Relaxed point defects in Te6InBi3 (R3m)

Each is one defect in a periodic cell, named by the atoms that it adds and removes. Nearby atoms may have rearranged, and its site needn't be the most stable one. Unless it was free, the lattice is the bulk crystal's, which may come from another functional.

One Te vacancy (Bi21In7Te41), relaxed in r2SCAN+rVV10:
69
Lattice="8.8067 7.6268 0 -11.0084 3.8134 0 -15.4117 1.2711 21.3054" pbc="T T T"
Te -4.203 7.745 0.199
Te -0.196 7.751 0.198
Te -2.203 11.221 0.193
In -2.152 1.262 1.197
In 4.453 5.037 1.227
In -8.877 5.078 1.224
In -4.412 5.14 1.199
In 0.025 5.162 1.229
In 2.165 8.872 1.197
In -2.199 8.91 2.39
Te -2.158 1.195 3.95
Te -8.828 5.032 3.982
Te -0.027 5.129 3.987
Te -4.356 5.152 3.952
Te -6.547 8.899 3.985
Te 2.124 8.895 3.951
Bi -4.4 2.537 5.641
Bi -6.642 6.345 5.82
Bi 2.23 6.32 5.823
Bi -10.991 6.387 5.821
Bi -8.876 2.497 5.987
Bi -2.198 6.432 5.994
Bi -4.329 10.123 5.991
Te -6.675 3.701 7.509
Te -2.258 3.922 7.513
Te -6.472 11.431 7.512
Te -8.804 7.623 7.574
Te -11.005 3.881 7.683
Te -4.463 7.589 7.684
Te 0.064 7.591 7.684
Te -17.596 5.075 10.586
Te -13.21 5.105 10.585
Te -8.803 5.085 10.584
Te -4.421 5.073 10.588
Te -11.008 8.89 10.584
Te -6.614 8.9 10.585
Te -2.203 8.897 10.573
Bi -13.213 2.541 12.282
Bi -8.811 2.54 12.282
Bi -15.412 6.352 12.304
Bi -11.01 6.356 12.297
Bi -6.612 6.355 12.293
Bi -13.211 10.166 12.281
Bi -8.809 10.165 12.294
Te -15.411 3.81 14.344
Te -11.008 3.806 14.338
Te -17.617 7.625 14.341
Te -13.205 7.627 14.343
Te -4.401 7.636 14.336
Te -11.016 11.441 14.344
Te -8.812 7.628 14.351
Bi -22.021 5.085 16.372
Bi -17.617 5.083 16.374
Bi -13.212 5.083 16.372
Bi -8.804 5.086 16.37
Bi -15.423 8.904 16.368
Bi -11.014 8.899 16.378
Bi -6.61 8.888 16.371
Te -13.222 2.539 18.077
Te -11.003 6.349 18.078
Te -19.816 6.359 18.079
Te -15.413 6.366 18.073
Te -17.616 10.166 18.08
Te -13.226 10.167 18.08
Te -8.802 10.165 18.081
Te -22.029 5.104 21.288
Te -17.593 5.1 21.29
Te -13.209 5.094 21.281
Te -11.01 8.886 21.288
